Relaxed surfaces of RbIn3Mo12Se5S7 (Pm)

Miller indices refer to the conventional cell with roughly a = 8.8 Å, b = 8.9 Å, c = 8.8 Å, beta = 120.0°. A slab's termination, or an adsorbate's site, needn't be the most stable one. Unless it was free, the lattice is the bulk crystal's, which may come from another functional.

A (120) slab (15 In, 60 Mo, 5 Rb, 35 S and 25 Se atoms), relaxed in r2SCAN+rVV10 with the first 38 atoms held:
140
Lattice="8.7801 0 0 0.0385 17.7119 0 0 0 37.5727" pbc="T T F"
In 4.364 0.016 16.351
Mo 7.81 4.348 16.403
S 3.452 8.743 16.425
Rb 0.069 8.861 16.357
Mo 3.439 13.207 16.408
Se 7.768 17.467 16.502
Mo 1.497 3.561 16.858
Mo 5.906 12.421 16.865
S 5.96 2.905 17.243
S 1.589 11.761 17.244
Mo 8.255 2.111 17.716
Se 6.81 6.46 17.75
Mo 3.885 10.957 17.698
Se 2.456 15.333 17.74
S 1.848 1.442 18.095
S 6.257 10.296 18.091
Mo 0.533 5.697 18.193
Mo 4.944 14.555 18.192
Se 2.991 4.943 18.63
Se 7.412 13.767 18.649
Mo 7.282 4.237 19.039
Mo 2.901 13.089 19.042
Mo 0.975 3.444 19.5
In 4.352 7.814 19.483
S 0.985 7.903 19.481
Mo 5.384 12.29 19.505
S 5.394 16.76 19.482
In 8.761 16.714 19.558
Rb 4.439 2.235 20.201
In 8.774 11.102 20.195
Mo 3.439 15.434 20.247
S 7.822 2.117 20.27
Mo 7.81 6.581 20.252
Se 3.358 10.841 20.346
Mo 1.497 5.796 20.709
Mo 5.906 14.648 20.702
S 5.96 5.136 21.088
S 1.589 13.991 21.087
S 0.937 1.066 8.004
Mo 7.883 17.516 8.856
Mo 1.464 16.789 9.284
S 6.067 16.098 9.631
Se 2.515 10.705 10.027
Se 6.83 1.944 10.055
Mo 8.311 15.382 10.168
Mo 0.532 1.222 10.449
S 1.881 14.716 10.484
Mo 4.926 10.025 10.629
Se 2.976 0.46 10.942
Se 7.358 9.288 10.942
Mo 3.025 8.632 11.417
In 0.351 12.227 11.369
Mo 7.289 17.433 11.367
S 0.974 3.435 11.803
S 5.379 12.266 11.823
Mo 1.051 16.65 11.843
In 4.345 3.092 11.86
Mo 5.377 7.921 11.852
Rb 4.474 15.417 12.437
Mo 3.413 10.948 12.538
Mo 7.809 2.102 12.556
Se 3.466 6.352 12.601
In 0.348 6.559 12.639
S 7.868 15.366 12.668
Mo 1.492 1.329 13.017
Mo 5.952 10.18 13.002
S 5.943 0.671 13.424
S 1.608 9.496 13.438
Se 6.834 4.245 13.891
Mo 3.904 8.683 13.886
Se 2.416 13.054 13.893
Mo 8.3 17.583 13.868
Mo 0.529 3.459 14.332
S 6.282 8.084 14.302
Mo 4.937 12.318 14.342
S 1.901 16.927 14.283
Se 2.999 2.687 14.807
Se 7.403 11.585 14.782
Mo 7.271 1.998 15.195
Mo 2.915 10.852 15.2
In 8.754 14.391 15.512
S 0.98 5.68 15.635
In 4.322 5.705 15.559
S 5.387 14.527 15.64
Mo 0.977 1.204 15.656
Mo 5.394 10.076 15.661
Mo 8.258 4.333 21.548
Se 6.814 8.694 21.568
Mo 3.891 13.203 21.572
Se 2.428 17.539 21.595
S 1.857 3.684 21.945
S 6.255 12.532 21.937
Mo 0.522 7.935 22.033
Mo 4.942 16.785 22.016
Se 2.994 7.148 22.492
Se 7.41 16.047 22.452
Mo 7.265 6.473 22.897
Mo 2.922 15.319 22.884
S 5.339 1.267 23.246
S 0.971 10.145 23.274
Mo 5.408 14.543 23.338
Mo 0.969 5.683 23.36
In 8.738 1.126 23.482
In 4.395 10.083 23.45
In 4.213 4.492 23.884
Rb 0.066 13.303 23.95
Mo 7.793 8.833 24.072
Mo 3.426 17.707 24.093
Se 7.721 4.226 24.224
S 3.485 13.218 24.153
Mo 1.479 8.057 24.534
Mo 5.953 16.939 24.54
S 5.935 7.38 24.917
S 1.606 16.187 24.914
Mo 8.239 6.617 25.408
Se 6.791 10.95 25.37
Mo 3.92 15.442 25.423
Se 2.462 2.096 25.463
S 6.298 14.784 25.726
S 1.848 5.927 25.799
Mo 0.517 10.237 25.84
Mo 4.886 1.24 25.856
Se 7.34 0.629 26.338
Se 2.973 9.429 26.262
Mo 7.234 8.768 26.725
Mo 3.063 17.596 26.683
In 0.247 3.553 26.965
S 0.962 12.397 27.078
In 4.061 12.419 27.083
Mo 5.368 16.886 27.079
Mo 0.976 7.972 27.201
In 0.441 15.242 27.543
S 7.787 6.642 27.904
Mo 7.854 11.028 27.914
Rb 4.421 6.783 28.125
Se 3.477 15.438 28.066
Mo 1.382 10.297 28.348
S 5.993 9.671 28.704
Mo 8.281 8.949 29.11
S 1.783 8.229 29.551

A (101) slab (9 In, 36 Mo, 3 Rb, 21 S and 15 Se atoms), relaxed in r2SCAN+rVV10 with the first 40 atoms held:
84
Lattice="8.8883 0 0 0 15.2525 0 0 0 30.5482" pbc="T T F"
Se 0 8.202 12.368
Se 4.444 8.178 12.36
Mo 0 14.999 12.453
Mo 4.444 15.005 12.463
S 0 2.189 12.809
Se 4.444 2.346 12.894
S 2.221 5.457 13.524
S 6.667 5.457 13.524
S 2.219 14.761 13.779
S 6.669 14.761 13.779
Mo 2.225 7.916 13.866
Mo 6.663 7.916 13.866
Mo 0 6.481 14.388
Mo 4.444 6.479 14.387
S 2.223 10.354 14.381
S 6.665 10.354 14.381
Mo 0 9.085 14.827
Mo 4.444 9.096 14.827
In 2.179 2.585 15.282
In 6.709 2.585 15.282
Rb 0 12.706 15.402
In 4.444 12.765 15.353
Mo 2.226 6.239 15.89
Mo 6.662 6.239 15.89
Mo 2.212 8.833 16.333
Mo 6.677 8.833 16.333
Se 0 4.793 16.377
Se 4.444 4.802 16.415
Se 0 0.609 16.778
Se 4.444 0.585 16.769
Mo 0 7.407 16.863
Mo 4.444 7.413 16.872
S 0 9.849 17.219
Se 4.444 10.006 17.304
S 2.221 13.117 17.933
S 6.667 13.117 17.933
S 2.219 7.168 18.189
S 6.669 7.168 18.189
Mo 2.225 0.323 18.276
Mo 6.663 0.323 18.276
Se 0 0.469 7.976
Se 4.444 0.467 7.979
S 2.23 13.013 9.151
S 6.658 13.013 9.151
Mo 2.223 0.231 9.443
Mo 6.665 0.231 9.443
S 2.219 2.677 9.956
S 6.669 2.677 9.956
Mo 0 14.046 9.964
Mo 4.444 14.056 9.976
Mo 0 1.394 10.402
Mo 4.444 1.41 10.394
Rb 0 5.063 10.884
In 2.229 10.482 10.899
In 6.659 10.482 10.899
In 4.444 4.773 11.23
Mo 2.224 13.83 11.487
Mo 6.664 13.83 11.487
Mo 2.208 1.167 11.908
Mo 6.681 1.167 11.908
Se 0 12.358 11.996
Se 4.444 12.376 12.049
S 2.232 2.783 18.757
S 6.656 2.783 18.757
Mo 4.444 14.148 18.822
Mo 0 14.158 18.833
Mo 0 1.505 19.233
Mo 4.444 1.506 19.233
In 4.444 4.812 19.484
In 2.161 10.579 19.502
In 6.727 10.579 19.502
Rb 0 5.183 19.954
Mo 2.225 13.937 20.329
Mo 6.663 13.937 20.329
Mo 2.21 1.272 20.739
Mo 6.678 1.272 20.739
Se 0 12.5 20.881
Se 4.444 12.494 20.867
Mo 0 15.109 21.308
Mo 4.444 15.107 21.306
S 0 2.304 21.581
Se 4.444 2.439 21.688
S 2.224 14.901 22.581
S 6.664 14.901 22.581
